Relaxed surfaces of BaGe5Fe10 (P4/m)

Miller indices refer to the conventional cell with roughly a = 8.2 Å, c = 3.9 Å. A slab's termination, or an adsorbate's site, needn't be the most stable one. Unless it was free, the lattice is the bulk crystal's, which may come from another functional.

A (100) slab (4 Ba, 40 Fe and 20 Ge atoms, net moment 104.3 μB), relaxed in r2SCAN:
64
Lattice="7.4983 0 0 0 8.073 0 0 0 31.946" pbc="T T F"
Ba 1.875 7.9 8.045
Fe 1.875 3.793 8.497
Ge 3.763 5.317 8.705
Ge 7.484 5.317 8.705
Fe 3.852 3.094 9.743
Fe 7.396 3.094 9.743
Ge 3.895 0.757 10.325
Ge 7.353 0.757 10.325
Fe 5.624 4.85 10.303
Fe 1.875 4.984 10.597
Fe 1.875 2.358 11.006
Fe 3.835 6.479 10.954
Fe 7.413 6.479 10.954
Fe 5.624 2.349 11.3
Fe 1.875 7.926 11.788
Ge 3.778 4.076 12.033
Ge 7.47 4.076 12.033
Fe 5.624 8.021 11.952
Fe 0.038 1.547 12.772
Fe 3.711 1.547 12.772
Fe 5.624 5.643 12.763
Fe 1.875 5.613 13.022
Fe 1.875 3.184 13.434
Ge 0.002 7.218 13.371
Ge 3.747 7.218 13.371
Fe 5.624 3.2 13.624
Fe 3.864 5.009 14.491
Fe 7.384 5.009 14.491
Ge 0.06 2.562 15.052
Ge 3.689 2.562 15.052
Fe 1.875 4.154 15.855
Ba 5.624 0.047 15.965
Ba 1.875 8.026 15.981
Fe 5.624 3.919 16.091
Ge 3.81 5.511 16.894
Ge 7.438 5.511 16.894
Fe 0.115 3.064 17.455
Fe 3.634 3.064 17.455
Fe 1.875 4.874 18.322
Fe 5.624 4.889 18.512
Ge 3.751 0.855 18.575
Ge 7.496 0.855 18.575
Fe 5.624 2.46 18.924
Fe 1.875 2.43 19.183
Fe 3.787 6.526 19.174
Fe 7.46 6.526 19.174
Ge 0.028 3.997 19.914
Ge 3.721 3.997 19.914
Fe 1.875 0.052 19.994
Fe 5.624 0.147 20.158
Fe 1.875 5.724 20.646
Fe 5.624 5.715 20.94
Fe 0.086 1.594 20.992
Fe 3.663 1.594 20.992
Fe 5.624 3.089 21.349
Fe 1.875 3.223 21.643
Ge 0.146 7.316 21.621
Ge 3.604 7.316 21.621
Fe 0.103 4.979 22.204
Fe 3.647 4.979 22.204
Ge 0.014 2.756 23.241
Ge 3.735 2.756 23.241
Fe 5.624 4.28 23.449
Ba 5.624 0.173 23.901

A (121) slab (4 Ba, 40 Fe and 20 Ge atoms, net moment 105 μB), relaxed in r2SCAN with the first 27 atoms held:
64
Lattice="8.9011 0 0 3.1583 10.5557 0 0 0 25.9357" pbc="T T F"
Fe 5.952 4.717 11.122
Fe 8.391 6.029 11.239
Ge 3.952 6.116 11.158
Fe 6.179 7.237 11.564
Fe 10.67 7.153 11.61
Ba 2.369 3.286 11.801
Fe 3.948 8.564 11.801
Ge 8.398 8.564 11.801
Fe 10.618 9.891 12.038
Fe 6.127 9.975 11.992
Ge 0.786 0.457 12.443
Fe 5.247 0.544 12.363
Fe 7.687 1.855 12.48
Ge 5.496 3.013 12.834
Fe 7.609 4.381 13.101
Ge 9.721 5.75 13.368
Fe 7.531 6.908 13.723
Fe 9.97 8.219 13.839
Ge 5.531 8.306 13.759
Fe 3.348 9.344 14.211
Fe 7.758 9.428 14.165
Fe 2.369 0.199 14.401
Ge 6.819 0.199 14.401
Ba 3.948 5.477 14.401
Fe 9.039 1.526 14.638
Fe 4.547 1.61 14.592
Fe 6.827 2.734 14.964
Ge 6.384 1.519 8.024
Fe 7.853 10.28 8.103
Ge 2.422 4.186 8.337
Fe 4.343 2.707 8.755
Fe 6.622 3.862 8.808
Ba 0.696 1.04 8.888
Fe 4.581 5.149 9.023
Fe 9.092 5.139 9.039
Ge 6.817 6.413 9.01
Fe 2.306 6.362 9.363
Fe 9.046 7.72 9.406
Fe 4.681 7.802 9.503
Ge 11.317 8.813 9.701
Fe 6.873 8.846 9.85
Fe 9.314 10.248 9.929
Ge 3.854 0.805 10.184
Fe 6.025 2.159 10.528
Ge 8.182 3.545 10.725
Ge 2.345 2.655 14.94
Fe 9.236 4.061 15.09
Ge 6.984 5.234 15.462
Fe 9.149 6.589 15.628
Ge 11.287 7.977 16.083
Fe 9.036 9.028 16.315
Fe 11.487 10.448 16.305
Ge 7.056 10.489 16.537
Fe 1.658 0.964 16.667
Fe 6.073 1.152 16.689
Fe 3.914 2.387 16.815
Fe 1.689 3.515 17.145
Fe 6.035 3.638 17.127
Ge 8.339 2.292 17.173
Fe 8.482 4.818 17.332
Fe 1.882 5.944 17.331
Ba 5.559 7.705 17.297
Ge 3.816 4.539 17.861
Ge 8.759 7.162 18.031

A (201) slab (4 Ba, 40 Fe and 20 Ge atoms, net moment 104.8 μB), relaxed in r2SCAN with the first 27 atoms held:
64
Lattice="8.073 0 0 0 11.0181 0 0 0 26.4878" pbc="T T F"
Ge 2.578 4.462 11.242
Fe 6.541 9.911 11.298
Fe 5.613 1.502 11.434
Ge 0.875 9.543 11.64
Fe 4.993 3.981 11.689
Fe 0 0.87 12.021
Ba 0 6.379 12.021
Fe 4.037 6.379 12.021
Ge 7.198 3.214 12.401
Fe 3.08 8.777 12.352
Fe 2.46 0.238 12.607
Fe 1.532 2.846 12.743
Ge 5.495 8.296 12.799
Fe 4.899 10.732 13.094
Ge 4.037 2.145 13.394
Fe 3.174 4.577 13.694
Fe 6.541 1.445 14.045
Ge 2.578 7.013 13.99
Fe 5.613 4.053 14.181
Ge 0.875 1.077 14.387
Fe 4.993 6.532 14.436
Fe 0 3.421 14.768
Ba 0 8.93 14.768
Fe 4.037 8.93 14.768
Fe 3.08 0.31 15.099
Ge 7.198 5.766 15.148
Fe 2.46 2.789 15.355
Ge 4.105 8.051 7.976
Fe 3.132 10.392 8.328
Ge 2.736 1.861 8.355
Ge 0.911 7.152 8.697
Fe 6.529 7.497 8.681
Fe 5.626 9.851 8.887
Ba 0.058 3.71 9.03
Fe 4.937 1.314 9.18
Fe 4.081 3.64 9.418
Fe 8.053 9.286 9.377
Ge 7.247 0.635 9.482
Fe 3.068 6.315 9.603
Ge 5.467 5.669 9.907
Fe 2.445 8.678 9.894
Fe 1.544 0.303 9.965
Fe 4.901 8.108 10.419
Ge 4.006 10.549 10.724
Fe 3.126 1.989 10.954
Fe 1.523 5.406 15.57
Ge 5.539 10.83 15.577
Fe 4.934 2.254 15.844
Ge 4.046 4.736 16.037
Fe 3.241 7.212 16.405
Fe 6.529 3.891 16.765
Fe 5.559 6.527 16.888
Ge 2.654 9.575 16.975
Fe 5.042 8.922 17.059
Ge 0.867 3.611 17.329
Fe 3.982 0.601 17.368
Fe 7.993 5.892 17.446
Fe 3.215 2.98 17.608
Ba 8.065 0.518 17.75
Fe 2.469 5.498 17.902
Fe 1.364 7.725 17.926
Ge 7.038 8.017 18.121
Fe 4.944 4.709 18.414
Ge 5.39 2.276 18.457

A (110) slab (4 Ba, 40 Fe and 20 Ge atoms, net moment 105.9 μB), relaxed in r2SCAN:
64
Lattice="7.4983 0 0 0 11.417 0 0 0 27.217" pbc="T T F"
Ba 1.932 5.79 7.96
Ge 7.49 0.055 8.063
Fe 1.672 9.707 8.761
Fe 5.798 9.754 8.753
Ge 3.765 8.276 8.971
Fe 0.001 2.294 9.109
Fe 3.767 2.278 9.133
Ge 7.424 7.994 9.112
Fe 1.898 0.576 9.646
Fe 5.607 0.568 9.707
Ge 3.864 4.522 10.096
Ge 7.402 4.52 10.102
Fe 0.016 10.296 10.434
Fe 3.717 10.334 10.36
Fe 1.88 2.899 10.682
Fe 5.63 2.844 10.813
Fe 1.875 8.387 10.815
Fe 5.609 8.473 10.811
Fe 3.775 6.757 11.111
Fe 7.478 6.712 11.181
Ge 0.032 1.21 11.278
Ge 3.723 1.194 11.28
Fe 1.885 5.222 11.737
Fe 5.621 5.184 11.801
Fe 0.052 3.41 12.428
Fe 3.701 3.402 12.409
Ge 3.74 8.899 12.433
Ge 0 8.871 12.453
Fe 5.619 7.338 13.143
Fe 1.876 7.361 13.197
Ba 5.623 0.004 13.59
Ge -0.001 5.707 13.618
Ge 3.749 5.71 13.599
Ba 1.874 11.413 13.627
Fe 5.625 4.056 14.02
Fe 1.87 4.079 14.074
Ge 3.749 2.546 14.764
Ge 7.49 2.518 14.784
Fe 3.801 8.007 14.789
Fe 7.45 8.015 14.808
Fe 1.872 6.233 15.416
Fe 5.634 6.195 15.48
Ge 3.781 10.207 15.939
Ge 7.472 10.223 15.936
Fe 3.729 4.705 16.036
Fe 0.026 4.66 16.106
Fe 1.86 2.944 16.406
Fe 5.624 3.03 16.402
Fe 1.881 8.573 16.404
Fe 5.629 8.518 16.535
Fe 3.766 1.121 16.783
Fe 7.466 1.083 16.857
Ge 0.115 6.895 17.121
Ge 3.653 6.897 17.115
Fe 1.858 10.849 17.51
Fe 5.647 10.841 17.57
Ge 3.675 3.423 18.105
Fe 0.018 9.139 18.084
Fe 3.75 9.123 18.108
Ge 0.016 3.141 18.246
Fe 2.049 1.663 18.464
Fe 5.422 1.71 18.456
Ge 3.741 11.362 19.154
Ba 5.681 5.627 19.257

A (121) slab (4 Ba, 40 Fe and 20 Ge atoms, net moment 105.3 μB), relaxed in r2SCAN with the first 27 atoms held:
64
Lattice="8.9011 0 0 3.1583 10.5557 0 0 0 25.8475" pbc="T T F"
Ge 8.142 3.559 11.034
Fe 5.952 4.717 11.389
Ge 3.952 6.116 11.425
Fe 8.391 6.029 11.505
Fe 6.179 7.237 11.831
Fe 10.67 7.153 11.877
Ba 2.369 3.286 12.068
Fe 3.948 8.564 12.068
Ge 8.398 8.564 12.068
Fe 10.618 9.891 12.304
Fe 6.127 9.975 12.258
Fe 5.247 0.544 12.63
Ge 0.786 0.457 12.71
Fe 7.687 1.855 12.746
Ge 5.496 3.013 13.101
Fe 7.609 4.381 13.368
Ge 9.721 5.75 13.635
Fe 7.531 6.908 13.989
Ge 5.531 8.306 14.026
Fe 9.97 8.219 14.106
Fe 7.758 9.428 14.432
Fe 3.348 9.344 14.477
Fe 2.369 0.199 14.668
Ge 6.819 0.199 14.668
Ba 3.948 5.477 14.668
Fe 9.039 1.526 14.905
Fe 4.547 1.61 14.859
Ge 6.072 8.519 7.867
Ge 6.346 1.482 8.296
Fe 7.81 10.24 8.349
Ge 2.392 4.164 8.612
Fe 4.315 2.7 9.027
Ba 0.705 0.973 9.127
Fe 6.592 3.807 9.067
Fe 4.551 5.131 9.289
Fe 9.064 5.104 9.305
Ge 6.794 6.333 9.281
Fe 2.245 6.343 9.644
Fe 8.947 7.731 9.634
Fe 4.599 7.775 9.676
Ge 11.254 8.787 9.976
Fe 6.798 8.906 10.16
Fe 9.279 10.227 10.194
Ge 3.856 0.824 10.461
Fe 6.022 2.149 10.801
Ge 2.356 2.65 15.204
Fe 6.859 2.772 15.226
Fe 9.244 4.05 15.364
Ge 7.007 5.252 15.747
Fe 9.156 6.613 15.925
Ge 11.259 7.957 16.435
Fe 9.096 9.092 16.395
Fe 11.55 10.411 16.579
Ge 7.104 10.493 16.839
Fe 1.695 0.947 16.937
Fe 6.112 1.182 16.921
Fe 3.95 2.386 17.073
Ge 8.373 2.249 17.447
Fe 1.728 3.461 17.416
Fe 6.059 3.626 17.397
Ba 5.587 7.716 17.441
Fe 8.571 4.764 17.567
Fe 1.871 5.865 17.595
Ge 3.844 4.517 18.164

A (100) slab (2 Ba, 20 Fe and 10 Ge atoms, net moment 51.2 μB), relaxed in r2SCAN with the first 12 atoms held:
32
Lattice="3.7492 0 0 0 8.073 0 0 0 31.0711" pbc="T T F"
Fe 1.875 5.613 12.799
Fe 0 1.532 12.893
Ge 0 7.198 13.395
Fe 1.875 3.174 13.513
Fe 0 4.993 14.441
Ge 0 2.578 15.098
Ba 1.875 0 15.973
Fe 1.875 4.037 15.973
Ge 0 5.495 16.848
Fe 0 3.08 17.505
Fe 1.875 4.899 18.433
Ge 0 0.875 18.551
Ba 1.875 8.055 8.098
Fe 1.875 3.788 8.255
Ge 0 5.374 8.576
Fe 0 3.072 9.59
Fe 1.875 4.915 10.38
Ge 0 0.822 10.482
Fe 0 6.475 10.943
Fe 1.875 2.4 11.122
Fe 1.875 8.013 11.911
Ge 0 4.046 11.963
Fe 1.875 2.465 19.115
Fe 0 6.551 19.156
Ge 0 4.011 19.912
Fe 1.875 0.078 20.095
Fe 1.875 5.7 20.77
Fe 0 1.519 20.985
Fe 1.875 3.11 21.554
Ge 0 7.277 21.681
Fe 0 4.88 22.149
Ge 0 2.642 23.129

A (101) slab (4 Ba, 40 Fe and 20 Ge atoms, net moment 104.4 μB), relaxed in r2SCAN with the first 23 atoms held:
64
Lattice="8.073 0 0 0 8.9011 0 0 0 28.9987" pbc="T T F"
Ge 5.495 3.952 12.229
Fe 5.613 8.391 12.235
Fe 0 7.609 12.598
Ge 2.578 2.365 12.966
Fe 2.46 6.827 12.961
Fe 4.993 1.769 13.243
Fe 4.899 6.179 13.262
Ge 7.198 0.82 13.684
Fe 1.532 0.365 13.895
Ba 0 3.948 14.298
Fe 4.037 3.948 14.298
Ge 4.037 8.398 14.298
Fe 6.541 7.531 14.701
Ge 0.875 7.076 14.912
Fe 3.174 1.717 15.334
Fe 3.08 6.127 15.353
Fe 5.613 1.069 15.635
Ge 5.495 5.531 15.63
Fe 0 0.287 15.998
Ge 2.578 3.944 16.367
Fe 2.46 8.406 16.361
Fe 4.993 3.348 16.643
Fe 4.899 7.758 16.662
Ge 1.034 4.343 8.048
Fe 6.669 4.462 8.237
Fe 3.163 7.525 8.736
Ge 5.396 2.415 8.801
Fe 3.037 3.228 8.873
Fe 5.598 6.639 8.94
Fe 8.057 6.052 9.343
Ge 2.569 0.89 9.444
Fe 2.465 5.411 9.688
Fe 4.941 0.208 9.896
Fe 4.869 4.577 9.909
Ge 7.182 8.176 10.17
Fe 1.541 7.766 10.553
Ba 8.054 2.339 10.735
Fe 4.053 2.338 10.945
Ge 4.075 6.816 10.971
Fe 6.554 5.958 11.323
Ge 0.861 5.488 11.571
Fe 3.146 0.162 11.912
Fe 3.072 4.53 11.95
Ge 7.202 2.401 17.059
Fe 1.535 1.921 17.257
Ge 4.03 1.1 17.68
Ba 0.008 5.515 17.786
Fe 4.051 5.483 17.779
Fe 6.537 0.187 18.076
Ge 0.858 8.64 18.32
Fe 3.053 7.631 18.612
Fe 3.123 3.274 18.728
Fe 5.667 2.693 18.997
Ge 5.479 7.101 19.185
Fe 0.111 1.935 19.301
Fe 2.48 0.954 19.808
Fe 4.877 0.538 19.927
Ge 2.56 5.531 19.993
Fe 4.977 4.778 20.056
Fe 1.604 3.342 20.613
Ge 7.183 3.714 20.648
Fe 3.65 7.617 20.881
Ge 4.029 2.569 21.061
Ba 7.976 7.712 21.246

A (301) slab (5 Ba, 50 Fe and 25 Ge atoms, net moment 132.2 μB), relaxed in r2SCAN with the first 30 atoms held:
80
Lattice="8.073 0 0 0 13.8448 0 0 0 26.3464" pbc="T T F"
Fe 6.541 3.18 11.255
Ge 7.198 7.634 11.48
Fe 0 5.261 11.572
Ge 0.875 2.887 11.664
Fe 1.532 7.341 11.888
Fe 2.46 4.758 12.272
Ge 2.578 11.673 12.283
Fe 3.08 2.277 12.514
Fe 3.174 9.226 12.477
Ge 4.037 6.784 12.665
Ba 0 13.706 12.665
Fe 4.037 13.706 12.665
Fe 4.993 11.29 12.816
Fe 4.899 4.341 12.853
Ge 5.495 1.894 13.047
Fe 5.613 8.809 13.057
Fe 6.541 6.226 13.442
Ge 7.198 10.68 13.666
Ge 0.875 5.933 13.85
Fe 0 8.307 13.758
Fe 1.532 10.387 14.074
Ge 2.578 0.874 14.469
Fe 2.46 7.804 14.458
Fe 3.08 5.323 14.7
Fe 3.174 12.272 14.663
Ba 0 2.907 14.851
Fe 4.037 2.907 14.851
Ge 4.037 9.829 14.851
Fe 4.993 0.491 15.002
Fe 4.899 7.387 15.039
Ge 2.711 5.5 7.768
Fe 2.608 12.837 7.875
Ge 4.273 0.751 8.165
Fe 3.135 3.039 8.249
Ba 8.026 7.399 8.165
Fe 3.996 7.534 8.397
Ge 5.343 9.647 8.394
Fe 3.021 10.534 8.483
Fe 4.817 12.089 8.569
Fe 4.904 5.241 8.753
Fe 5.636 2.674 8.926
Ge 7.236 4.535 9.146
Fe 6.521 0.349 9.211
Ge 0.801 13.76 9.191
Fe 0.02 2.227 9.455
Fe 1.566 4.293 9.667
Ge 2.492 8.659 10.032
Fe 2.441 1.602 10.079
Fe 3.017 12.936 10.186
Fe 3.128 6.183 10.286
Ba 7.977 10.65 10.418
Ge 3.984 3.709 10.568
Fe 4.963 8.157 10.565
Fe 4.178 10.568 10.59
Fe 4.795 1.263 10.729
Ge 5.481 12.71 10.861
Fe 5.679 5.72 10.952
Ge 5.537 4.932 15.288
Fe 5.62 11.857 15.273
Fe 6.515 9.282 15.691
Ge 7.262 13.706 15.759
Fe 0.009 11.379 15.914
Ge 0.836 9.022 16.161
Fe 1.59 13.455 16.402
Fe 2.368 10.989 16.629
Fe 3.123 8.421 16.674
Fe 3.331 1.406 16.756
Ge 2.73 3.89 16.923
Fe 3.964 6.065 16.885
Fe 5.124 3.213 17.057
Ba 0.007 6.072 17.238
Fe 4.815 10.396 17.156
Ge 3.996 12.843 17.198
Fe 5.659 0.845 17.328
Ge 5.349 7.993 17.56
Fe 6.447 12.199 17.672
Fe 1.423 2.138 18.039
Fe 7.959 0.254 18.069
Ge 7.129 2.543 18.268
Ge 0.814 11.834 18.273
